Relaxed structures from a DFT study of these cases:
- Si vacancy in NiSi2 (Fm-3m)
- Ni vacancy in NiSi2 (Fm-3m)
- interstitial Si in NiSi2 (Fm-3m)
- interstitial Ni in NiSi2 (Fm-3m)
- Si on Ni's site in NiSi2 (Fm-3m)
- Ni on Si's site in NiSi2 (Fm-3m)

They can include metastable forms and reference structures, such as a clean host or a free molecule. Learned potentials proposed many of the starting structures, and made any amorphous part.

A periodic cell (Ni65Si128), relaxed in r2SCAN:
193
Lattice="0 10.7726 10.7726 10.7726 0 10.7726 10.7726 10.7726 0" pbc="T T T"
Si 1.301 1.301 1.301
Si 4.086 4.086 1.301
Si 6.738 6.738 1.345
Si 9.421 9.421 1.345
Ni 2.693 2.693 2.693
Ni 8.075 5.389 2.693
Ni 5.389 8.075 2.693
Ni 10.77 8.084 2.693
Ni 8.084 10.77 2.693
Si 6.735 4.044 4.044
Si 4.044 6.735 4.044
Si 6.738 6.738 4.042
Si 9.426 6.733 4.041
Si 6.733 9.426 4.041
Si 9.421 9.421 4.042
Si 12.115 9.424 4.044
Si 9.424 12.115 4.044
Si 4.086 1.301 4.086
Si 1.301 4.086 4.086
Si 4.086 4.086 4.086
Si 12.073 12.073 4.086
Ni 8.075 2.693 5.389
Ni 5.409 5.409 5.409
Ni 10.772 5.387 5.387
Ni 2.693 8.075 5.389
Ni 8.079 8.079 5.389
Ni 13.466 8.084 5.389
Ni 5.387 10.772 5.387
Ni 10.75 10.75 5.409
Ni 8.084 13.466 5.389
Ni 13.466 13.466 5.407
Si 6.738 1.345 6.738
Si 4.044 4.044 6.735
Si 6.738 4.042 6.738
Si 9.426 4.041 6.733
Si 1.345 6.738 6.738
Si 4.042 6.738 6.738
Si 6.742 6.742 6.742
Si 9.427 6.732 6.732
Si 12.118 6.733 6.733
Si 4.041 9.426 6.733
Si 6.732 9.427 6.732
Si 9.417 9.417 6.742
Si 12.117 9.421 6.738
Si 14.814 9.421 6.738
Si 6.733 12.118 6.733
Si 9.421 12.117 6.738
Si 12.115 12.115 6.735
Si 14.817 12.115 6.735
Si 9.421 14.814 6.738
Si 12.115 14.817 6.735
Ni 5.389 2.693 8.075
Ni 10.77 2.693 8.084
Ni 2.693 5.389 8.075
Ni 8.079 5.389 8.079
Ni 13.466 5.389 8.084
Ni 5.389 8.079 8.079
Ni 10.77 8.079 8.079
Ni 2.693 10.77 8.084
Ni 8.079 10.77 8.079
Ni 13.466 10.77 8.075
Ni 5.389 13.466 8.084
Ni 10.77 13.466 8.075
Si 9.421 1.345 9.421
Si 6.733 4.041 9.426
Si 9.421 4.042 9.421
Si 12.115 4.044 9.424
Si 4.041 6.733 9.426
Si 6.732 6.732 9.427
Si 9.417 6.742 9.417
Si 12.117 6.738 9.421
Si 14.814 6.738 9.421
Si 1.345 9.421 9.421
Si 4.042 9.421 9.421
Si 6.742 9.417 9.417
Si 9.427 9.427 9.427
Si 12.118 9.426 9.426
Si 14.813 9.426 9.426
Si 17.505 9.427 9.427
Si 4.044 12.115 9.424
Si 6.738 12.117 9.421
Si 9.426 12.118 9.426
Si 12.12 12.12 9.426
Si 14.812 12.12 9.426
Si 17.505 12.118 9.426
Si 6.738 14.814 9.421
Si 9.426 14.813 9.426
Si 12.12 14.812 9.426
Si 14.812 14.812 9.426
Si 9.427 17.505 9.427
Si 12.118 17.505 9.426
Ni 8.084 2.693 10.77
Ni 5.387 5.387 10.772
Ni 10.75 5.409 10.75
Ni 2.693 8.084 10.77
Ni 8.079 8.079 10.77
Ni 13.466 8.075 10.77
Ni 5.409 10.75 10.75
Ni 10.772 10.772 10.772
Ni 16.159 10.772 10.772
Ni 8.075 13.466 10.77
Ni 13.466 13.466 10.772
Ni 10.772 16.159 10.772
Si 9.424 4.044 12.115
Si 12.073 4.086 12.073
Si 6.733 6.733 12.118
Si 9.421 6.738 12.117
Si 12.115 6.735 12.115
Si 14.817 6.735 12.115
Si 4.044 9.424 12.115
Si 6.738 9.421 12.117
Si 9.426 9.426 12.118
Si 12.12 9.426 12.12
Si 14.812 9.426 12.12
Si 17.505 9.426 12.118
Si 4.086 12.073 12.073
Si 6.735 12.115 12.115
Si 9.426 12.12 12.12
Si 12.12 12.12 12.12
Si 14.811 12.12 12.12
Si 17.506 12.12 12.12
Si 20.196 12.115 12.115
Si 6.735 14.817 12.115
Si 9.426 14.812 12.12
Si 12.12 14.811 12.12
Si 14.811 14.811 12.12
Si 17.506 14.812 12.12
Si 9.426 17.505 12.118
Si 12.12 17.506 12.12
Si 14.812 17.506 12.12
Si 12.115 20.196 12.115
Ni 8.084 5.389 13.466
Ni 13.466 5.407 13.466
Ni 5.389 8.084 13.466
Ni 10.77 8.075 13.466
Ni 8.075 10.77 13.466
Ni 13.466 10.772 13.466
Ni 5.407 13.466 13.466
Ni 10.772 13.466 13.466
Ni 16.159 13.466 13.466
Ni 21.525 13.466 13.466
Ni 13.466 16.159 13.466
Ni 13.466 21.525 13.466
Si 9.421 6.738 14.814
Si 12.115 6.735 14.817
Si 6.738 9.421 14.814
Si 9.426 9.426 14.813
Si 12.12 9.426 14.812
Si 14.812 9.426 14.812
Si 6.735 12.115 14.817
Si 9.426 12.12 14.812
Si 12.12 12.12 14.811
Si 14.811 12.12 14.811
Si 17.506 12.12 14.812
Si 9.426 14.812 14.812
Si 12.12 14.811 14.811
Si 14.811 14.811 14.811
Si 17.506 14.812 14.812
Si 20.196 14.817 14.817
Si 12.12 17.506 14.812
Si 14.812 17.506 14.812
Si 17.505 17.505 14.813
Si 14.817 20.196 14.817
Ni 10.772 10.772 16.159
Ni 13.466 13.466 16.159
Ni 16.159 16.159 16.159
Ni 21.523 16.182 16.182
Ni 18.852 18.852 16.161
Ni 16.182 21.523 16.182
Si 9.427 9.427 17.505
Si 12.118 9.426 17.505
Si 9.426 12.118 17.505
Si 12.12 12.12 17.506
Si 14.812 12.12 17.506
Si 12.12 14.812 17.506
Si 14.812 14.812 17.506
Si 17.505 14.813 17.505
Si 14.813 17.505 17.505
Si 17.505 17.505 17.505
Si 20.19 17.515 17.515
Si 17.515 20.19 17.515
Ni 18.852 16.161 18.852
Ni 16.161 18.852 18.852
Ni 21.543 18.852 18.852
Ni 18.852 21.543 18.852
Si 12.115 12.115 20.196
Si 14.817 14.817 20.196
Si 17.515 17.515 20.19
Si 20.19 20.19 20.19
Ni 13.466 13.466 21.525
Ni 16.182 16.182 21.523
Ni 18.852 18.852 21.543
Ni 21.523 21.523 21.523

A periodic cell (Ni64Si129), relaxed in r2SCAN:
193
Lattice="0 10.7726 10.7726 10.7726 0 10.7726 10.7726 10.7726 0" pbc="T T T"
Ni 0.018 0.018 0.018
Si 4.095 4.095 1.155
Si 6.747 6.747 1.338
Si 9.436 9.436 1.349
Si 1.397 1.397 1.397
Ni 8.071 5.383 2.692
Ni 5.383 8.071 2.692
Si 2.96 2.96 2.96
Si 9.418 6.73 4.043
Si 6.771 6.771 4.049
Si 6.73 9.418 4.043
Si 9.428 9.428 4.032
Si 12.097 9.39 4.046
Si 9.39 12.097 4.046
Si 12.069 12.069 4.008
Si 4.095 1.155 4.095
Si 1.155 4.095 4.095
Si 6.756 4.052 4.052
Si 4.052 6.756 4.052
Si 4.255 4.255 4.255
Ni 8.071 2.692 5.383
Ni 10.766 5.387 5.387
Ni 2.692 8.071 5.383
Ni 8.106 8.106 5.398
Ni 5.387 10.766 5.387
Ni 10.757 10.757 5.396
Ni 13.454 13.454 5.378
Ni 5.501 5.501 5.501
Si 6.747 1.338 6.747
Si 9.418 4.043 6.73
Si 1.338 6.747 6.747
Si 9.439 6.74 6.74
Si 12.114 6.733 6.733
Si 4.043 9.418 6.73
Si 6.74 9.439 6.74
Si 9.434 9.434 6.747
Si 12.119 9.424 6.731
Si 14.81 9.409 6.743
Si 6.733 12.114 6.733
Si 9.424 12.119 6.731
Si 12.118 12.118 6.724
Si 14.815 12.11 6.729
Si 9.409 14.81 6.743
Si 12.11 14.815 6.729
Si 6.771 4.049 6.771
Si 4.052 4.052 6.756
Si 4.049 6.771 6.771
Si 6.797 6.797 6.797
Ni 5.383 2.692 8.071
Ni 2.692 5.383 8.071
Ni 8.106 5.398 8.106
Ni 5.398 8.106 8.106
Ni 10.777 8.085 8.085
Ni 8.085 10.777 8.085
Ni 13.465 10.769 8.075
Ni 10.769 13.465 8.075
Si 9.436 1.349 9.436
Si 6.73 4.043 9.418
Si 9.428 4.032 9.428
Si 12.097 4.046 9.39
Si 4.043 6.73 9.418
Si 6.74 6.74 9.439
Si 9.434 6.747 9.434
Si 12.119 6.731 9.424
Si 14.81 6.743 9.409
Si 1.349 9.436 9.436
Si 4.032 9.428 9.428
Si 6.747 9.434 9.434
Si 9.428 9.428 9.428
Si 12.122 9.428 9.428
Si 14.81 9.423 9.423
Si 17.51 9.428 9.428
Si 4.046 12.097 9.39
Si 6.731 12.119 9.424
Si 9.428 12.122 9.428
Si 12.117 12.117 9.418
Si 14.811 12.117 9.421
Si 17.497 12.114 9.417
Si 6.743 14.81 9.409
Si 9.423 14.81 9.423
Si 12.117 14.811 9.421
Si 14.811 14.811 9.429
Si 9.428 17.51 9.428
Si 12.114 17.497 9.417
Ni 5.387 5.387 10.766
Ni 10.757 5.396 10.757
Ni 8.085 8.085 10.777
Ni 13.465 8.075 10.769
Ni 5.396 10.757 10.757
Ni 10.773 10.773 10.773
Ni 16.155 10.768 10.768
Ni 8.075 13.465 10.769
Ni 13.463 13.463 10.766
Ni 18.829 13.462 10.752
Ni 10.768 16.155 10.768
Ni 13.462 18.829 10.752
Si 9.39 4.046 12.097
Si 12.069 4.008 12.069
Si 6.733 6.733 12.114
Si 9.424 6.731 12.119
Si 12.118 6.724 12.118
Si 14.815 6.729 12.11
Si 4.046 9.39 12.097
Si 6.731 9.424 12.119
Si 9.428 9.428 12.122
Si 12.117 9.418 12.117
Si 14.811 9.421 12.117
Si 17.497 9.417 12.114
Si 4.008 12.069 12.069
Si 6.724 12.118 12.118
Si 9.418 12.117 12.117
Si 12.118 12.118 12.118
Si 14.807 12.114 12.114
Si 17.502 12.114 12.114
Si 20.168 12.109 12.109
Si 6.729 14.815 12.11
Si 9.421 14.811 12.117
Si 12.114 14.807 12.114
Si 14.809 14.809 12.113
Si 17.5 14.81 12.114
Si 9.417 17.497 12.114
Si 12.114 17.502 12.114
Si 14.81 17.5 12.114
Si 12.109 20.168 12.109
Ni 13.454 5.378 13.454
Ni 10.769 8.075 13.465
Ni 8.075 10.769 13.465
Ni 13.463 10.766 13.463
Ni 18.829 10.752 13.462
Ni 5.378 13.454 13.454
Ni 10.766 13.463 13.463
Ni 16.155 13.461 13.461
Ni 21.426 13.463 13.463
Ni 13.461 16.155 13.461
Ni 18.836 16.164 13.462
Ni 10.752 18.829 13.462
Ni 16.164 18.836 13.462
Ni 13.463 21.426 13.463
Si 9.409 6.743 14.81
Si 12.11 6.729 14.815
Si 6.743 9.409 14.81
Si 9.423 9.423 14.81
Si 12.117 9.421 14.811
Si 14.811 9.429 14.811
Si 6.729 12.11 14.815
Si 9.421 12.117 14.811
Si 12.114 12.114 14.807
Si 14.809 12.113 14.809
Si 17.5 12.114 14.81
Si 9.429 14.811 14.811
Si 12.113 14.809 14.809
Si 14.809 14.809 14.809
Si 17.493 14.81 14.81
Si 20.141 14.828 14.828
Si 12.114 17.5 14.81
Si 14.81 17.493 14.81
Si 17.506 17.506 14.814
Si 14.828 20.141 14.828
Ni 10.768 10.768 16.155
Ni 13.461 13.461 16.155
Ni 18.836 13.462 16.164
Ni 16.16 16.16 16.16
Ni 21.489 16.208 16.208
Ni 13.462 18.836 16.164
Ni 18.853 18.853 16.163
Ni 16.208 21.489 16.208
Si 9.428 9.428 17.51
Si 12.114 9.417 17.497
Si 9.417 12.114 17.497
Si 12.114 12.114 17.502
Si 14.81 12.114 17.5
Si 12.114 14.81 17.5
Si 14.81 14.81 17.493
Si 17.506 14.814 17.506
Si 14.814 17.506 17.506
Si 17.505 17.505 17.505
Si 20.182 17.532 17.532
Si 17.532 20.182 17.532
Ni 13.462 10.752 18.829
Ni 10.752 13.462 18.829
Ni 16.164 13.462 18.836
Ni 13.462 16.164 18.836
Ni 18.853 16.163 18.853
Ni 16.163 18.853 18.853
Ni 21.543 18.868 18.868
Ni 18.868 21.543 18.868
Si 14.828 14.828 20.141
Si 12.109 12.109 20.168
Si 17.532 17.532 20.182
Si 20.215 20.215 20.215
Ni 13.463 13.463 21.426
Ni 16.208 16.208 21.489
Ni 18.868 18.868 21.543

A periodic cell (Ni64Si129), relaxed in r2SCAN:
193
Lattice="0 10.7726 10.7726 10.7726 0 10.7726 10.7726 10.7726 0" pbc="T T T"
Si 6.756 6.756 1.348
Si 9.403 9.403 1.348
Si 1.153 1.153 1.398
Si 4.234 4.234 1.398
Ni 2.693 2.693 1.667
Ni 5.417 2.693 2.724
Ni 2.693 5.417 2.724
Ni 8.078 5.389 2.693
Ni 5.389 8.078 2.693
Ni 10.77 8.081 2.693
Ni 13.466 10.742 2.724
Ni 8.081 10.77 2.693
Ni 10.742 13.466 2.724
Si 6.732 6.732 4.041
Si 9.423 6.736 4.033
Si 6.736 9.423 4.033
Si 9.427 9.427 4.041
Si 4.039 1.347 4.084
Si 1.347 4.039 4.084
Si 4.039 4.039 4.084
Si 6.74 4.046 4.051
Si 4.046 6.74 4.051
Si 12.113 9.419 4.051
Si 9.419 12.113 4.051
Si 12.12 12.12 4.084
Ni 8.07 2.693 5.378
Ni 5.392 5.392 5.398
Ni 10.765 5.394 5.377
Ni 2.693 8.07 5.378
Ni 8.079 8.079 5.379
Ni 13.466 8.089 5.378
Ni 5.394 10.765 5.377
Ni 10.767 10.767 5.398
Ni 16.164 10.767 5.398
Ni 8.089 13.466 5.378
Ni 13.466 13.466 5.441
Ni 10.767 16.164 5.398
Si 6.733 1.348 6.73
Si 6.733 4.039 6.73
Si 9.398 4.053 6.702
Si 1.348 6.733 6.73
Si 4.039 6.733 6.73
Si 6.734 6.734 6.722
Si 9.422 6.737 6.724
Si 12.106 6.761 6.702
Si 4.053 9.398 6.702
Si 6.737 9.422 6.724
Si 9.425 9.425 6.722
Si 12.12 9.426 6.73
Si 14.811 9.426 6.73
Si 6.761 12.106 6.702
Si 9.426 12.12 6.73
Si 9.426 14.811 6.73
Si 4.046 4.046 6.751
Si 12.113 12.113 6.751
Si 14.819 12.113 6.751
Si 12.113 14.819 6.751
Ni 10.701 2.693 8.009
Ni 13.466 5.458 8.009
Ni 2.693 10.701 8.009
Ni 5.458 13.466 8.009
Ni 5.397 2.693 8.087
Ni 2.693 5.397 8.087
Ni 8.067 5.396 8.065
Ni 5.396 8.067 8.065
Ni 10.763 8.092 8.065
Ni 8.092 10.763 8.065
Ni 13.466 10.762 8.087
Ni 10.762 13.466 8.087
Si 11.979 4.18 9.29
Si 4.18 11.979 9.29
Si 9.391 1.342 9.4
Si 6.734 4.046 9.424
Si 9.391 4.044 9.4
Si 4.046 6.734 9.424
Si 6.733 6.733 9.421
Si 9.396 6.763 9.396
Si 12.115 6.768 9.4
Si 14.817 6.768 9.4
Si 1.342 9.391 9.4
Si 4.044 9.391 9.4
Si 6.763 9.396 9.396
Si 9.426 9.426 9.421
Si 12.113 9.425 9.424
Si 14.819 9.425 9.424
Si 17.506 9.426 9.421
Si 6.768 12.115 9.4
Si 9.425 12.113 9.424
Si 12.117 12.117 9.428
Si 14.815 12.117 9.428
Si 17.506 12.113 9.424
Si 6.768 14.817 9.4
Si 9.425 14.819 9.424
Si 12.117 14.815 9.428
Si 14.815 14.815 9.428
Si 9.426 17.506 9.421
Si 12.113 17.506 9.424
Ni 10.705 5.454 10.735
Ni 5.454 10.705 10.735
Ni 8.08 2.693 10.77
Ni 5.391 5.39 10.773
Ni 2.693 8.08 10.77
Ni 8.079 8.079 10.766
Ni 13.466 8.079 10.77
Ni 10.768 10.768 10.773
Ni 16.163 10.768 10.773
Ni 8.079 13.466 10.77
Ni 13.466 13.466 10.769
Ni 10.768 16.163 10.773
Si 9.4 4.047 12.116
Si 6.736 6.736 12.117
Si 9.403 6.756 12.12
Si 12.112 6.759 12.116
Si 14.819 6.759 12.116
Si 4.047 9.4 12.116
Si 6.756 9.403 12.12
Si 9.423 9.423 12.117
Si 12.119 9.43 12.121
Si 14.813 9.43 12.121
Si 17.509 9.423 12.117
Si 6.759 12.112 12.116
Si 9.43 12.119 12.121
Si 12.12 12.12 12.121
Si 14.812 12.12 12.121
Si 17.501 12.119 12.121
Si 20.173 12.112 12.116
Si 6.759 14.819 12.116
Si 9.43 14.813 12.121
Si 12.12 14.812 12.121
Si 14.812 14.812 12.121
Si 17.501 14.813 12.121
Si 9.423 17.509 12.117
Si 12.119 17.501 12.121
Si 14.813 17.501 12.121
Si 12.112 20.173 12.116
Si 11.925 4.234 12.17
Si 4.234 11.925 12.17
Ni 8.081 5.389 13.466
Ni 5.389 8.081 13.466
Ni 10.77 8.078 13.466
Ni 8.078 10.77 13.466
Ni 13.466 10.77 13.471
Ni 10.77 13.466 13.471
Ni 16.161 13.466 13.471
Ni 13.466 16.161 13.471
Si 9.427 6.732 14.814
Si 12.113 6.74 14.824
Si 6.732 9.427 14.814
Si 9.423 9.423 14.806
Si 12.118 9.42 14.812
Si 14.813 9.42 14.812
Si 6.74 12.113 14.824
Si 9.42 12.118 14.812
Si 12.117 12.117 14.812
Si 14.815 12.117 14.812
Si 17.511 12.118 14.812
Si 9.42 14.813 14.812
Si 12.117 14.815 14.812
Si 14.815 14.815 14.812
Si 17.511 14.813 14.812
Si 20.191 14.819 14.824
Si 12.118 17.511 14.812
Si 14.813 17.511 14.812
Si 17.509 17.509 14.806
Si 14.819 20.191 14.824
Ni 10.765 10.765 16.15
Ni 16.167 16.167 16.15
Ni 8.079 8.079 16.151
Ni 13.466 13.466 16.156
Si 9.422 9.422 17.497
Si 12.106 9.398 17.475
Si 9.398 12.106 17.475
Si 12.113 12.113 17.484
Si 14.819 12.113 17.484
Si 12.113 14.819 17.484
Si 14.819 14.819 17.484
Si 17.534 14.826 17.475
Si 14.826 17.534 17.475
Si 17.51 17.51 17.497
Si 20.197 17.507 17.494
Si 17.507 20.197 17.494
Ni 18.864 16.168 18.838
Ni 21.536 18.84 18.838
Ni 16.168 18.864 18.838
Ni 18.84 21.536 18.838
Si 11.979 11.979 20.063
Si 14.952 14.952 20.063
Si 17.535 17.535 20.169
Si 20.169 20.169 20.169
Si 13.466 13.466 21.112
Ni 16.227 16.227 21.508
Ni 18.852 18.852 21.539
Ni 21.478 21.478 21.508

A periodic cell (Ni63Si128), relaxed in r2SCAN:
191
Lattice="0 10.7726 10.7726 10.7726 0 10.7726 10.7726 10.7726 0" pbc="T T T"
Ni 2.681 2.681 0
Ni 5.386 5.386 0
Ni 8.091 8.091 0
Si 1.278 1.278 1.278
Si 4.032 4.032 1.345
Si 6.74 6.74 1.345
Si 9.495 9.495 1.278
Ni 2.681 0 2.681
Ni 0 2.681 2.681
Ni 5.387 2.692 2.692
Ni 2.692 5.387 2.692
Ni 8.08 5.386 2.692
Ni 5.386 8.08 2.692
Ni 10.773 8.091 2.681
Ni 8.091 10.773 2.681
Si 4.032 1.345 4.032
Si 1.345 4.032 4.032
Si 4.039 4.039 4.039
Si 6.733 4.04 4.04
Si 4.04 6.733 4.04
Si 6.734 6.734 4.039
Si 9.427 6.74 4.032
Si 6.74 9.427 4.032
Si 9.428 9.428 4.035
Si 12.117 9.428 4.035
Si 9.428 12.117 4.035
Si 12.117 12.117 4.035
Ni 5.386 0 5.386
Ni 2.692 2.692 5.387
Ni 8.08 2.692 5.386
Ni 0 5.386 5.386
Ni 5.386 5.386 5.386
Ni 10.773 5.386 5.386
Ni 2.692 8.08 5.386
Ni 8.08 8.08 5.387
Ni 13.465 8.08 5.387
Ni 5.386 10.773 5.386
Ni 10.773 10.773 5.401
Ni 8.08 13.465 5.387
Si 6.74 1.345 6.74
Si 4.04 4.04 6.733
Si 6.734 4.039 6.734
Si 9.427 4.032 6.74
Si 1.345 6.74 6.74
Si 4.039 6.734 6.734
Si 6.733 6.733 6.733
Si 9.426 6.732 6.732
Si 12.12 6.732 6.732
Si 4.032 9.427 6.74
Si 6.732 9.426 6.732
Si 9.425 9.425 6.731
Si 12.12 9.425 6.731
Si 14.813 9.426 6.732
Si 6.732 12.12 6.732
Si 9.425 12.12 6.731
Si 12.12 12.12 6.731
Si 14.813 12.12 6.732
Si 9.426 14.813 6.732
Si 12.12 14.813 6.732
Ni 8.091 0 8.091
Ni 5.386 2.692 8.08
Ni 10.773 2.681 8.091
Ni 2.692 5.386 8.08
Ni 8.08 5.387 8.08
Ni 13.465 5.387 8.08
Ni 0 8.091 8.091
Ni 5.387 8.08 8.08
Ni 10.773 8.08 8.08
Ni 16.159 8.08 8.08
Ni 2.681 10.773 8.091
Ni 8.08 10.773 8.08
Ni 13.465 10.773 8.08
Ni 5.387 13.465 8.08
Ni 10.773 13.465 8.08
Ni 8.08 16.159 8.08
Si 6.74 4.032 9.427
Si 9.428 4.035 9.428
Si 12.117 4.035 9.428
Si 4.032 6.74 9.427
Si 6.732 6.732 9.426
Si 9.425 6.731 9.425
Si 12.12 6.731 9.425
Si 14.813 6.732 9.426
Si 4.035 9.428 9.428
Si 6.731 9.425 9.425
Si 9.425 9.425 9.425
Si 12.12 9.425 9.425
Si 14.814 9.425 9.425
Si 17.51 9.428 9.428
Si 4.035 12.117 9.428
Si 6.731 12.12 9.425
Si 9.425 12.12 9.425
Si 12.12 12.12 9.425
Si 14.814 12.12 9.425
Si 17.51 12.117 9.428
Si 6.732 14.813 9.426
Si 9.425 14.814 9.425
Si 12.12 14.814 9.425
Si 14.813 14.813 9.426
Si 9.428 17.51 9.428
Si 12.117 17.51 9.428
Si 9.495 1.278 9.495
Si 1.278 9.495 9.495
Ni 8.091 2.681 10.773
Ni 5.386 5.386 10.773
Ni 10.773 5.401 10.773
Ni 2.681 8.091 10.773
Ni 8.08 8.08 10.773
Ni 13.465 8.08 10.773
Ni 5.401 10.773 10.773
Ni 10.773 10.773 10.773
Ni 16.145 10.773 10.773
Ni 8.08 13.465 10.773
Ni 13.465 13.465 10.773
Ni 10.773 16.145 10.773
Si 9.428 4.035 12.117
Si 12.117 4.035 12.117
Si 6.732 6.732 12.12
Si 9.425 6.731 12.12
Si 12.12 6.731 12.12
Si 14.813 6.732 12.12
Si 4.035 9.428 12.117
Si 6.731 9.425 12.12
Si 9.425 9.425 12.12
Si 12.12 9.425 12.12
Si 14.814 9.425 12.12
Si 17.51 9.428 12.117
Si 4.035 12.117 12.117
Si 6.731 12.12 12.12
Si 9.425 12.12 12.12
Si 12.12 12.12 12.12
Si 14.814 12.12 12.12
Si 17.51 12.117 12.117
Si 20.268 12.05 12.05
Si 6.732 14.813 12.12
Si 9.425 14.814 12.12
Si 12.12 14.814 12.12
Si 14.813 14.813 12.12
Si 17.513 14.805 12.118
Si 9.428 17.51 12.117
Si 12.117 17.51 12.117
Si 14.805 17.513 12.118
Si 12.05 20.268 12.05
Ni 8.08 5.387 13.465
Ni 5.387 8.08 13.465
Ni 10.773 8.08 13.465
Ni 8.08 10.773 13.465
Ni 13.465 10.773 13.465
Ni 10.773 13.465 13.465
Ni 16.159 13.465 13.465
Ni 13.465 16.159 13.465
Si 9.426 6.732 14.813
Si 12.12 6.732 14.813
Si 6.732 9.426 14.813
Si 9.425 9.425 14.814
Si 12.12 9.425 14.814
Si 14.813 9.426 14.813
Si 6.732 12.12 14.813
Si 9.425 12.12 14.814
Si 12.12 12.12 14.814
Si 14.813 12.12 14.813
Si 17.513 12.118 14.805
Si 9.426 14.813 14.813
Si 12.12 14.813 14.813
Si 14.812 14.812 14.812
Si 17.507 14.811 14.811
Si 20.2 14.805 14.805
Si 12.118 17.513 14.805
Si 14.811 17.507 14.811
Si 17.506 17.506 14.812
Si 14.805 20.2 14.805
Ni 10.773 10.773 16.145
Ni 8.08 8.08 16.159
Ni 13.465 13.465 16.159
Ni 16.159 16.159 16.159
Si 9.428 9.428 17.51
Si 12.117 9.428 17.51
Si 9.428 12.117 17.51
Si 12.117 12.117 17.51
Si 14.805 12.118 17.513
Si 12.118 14.805 17.513
Si 14.811 14.811 17.507
Si 17.506 14.812 17.506
Si 14.812 17.506 17.506
Si 17.507 17.507 17.507
Si 20.2 17.513 17.513
Si 17.513 20.2 17.513
Si 14.805 14.805 20.2
Si 17.513 17.513 20.2
Si 12.05 12.05 20.268
Si 20.268 20.268 20.268
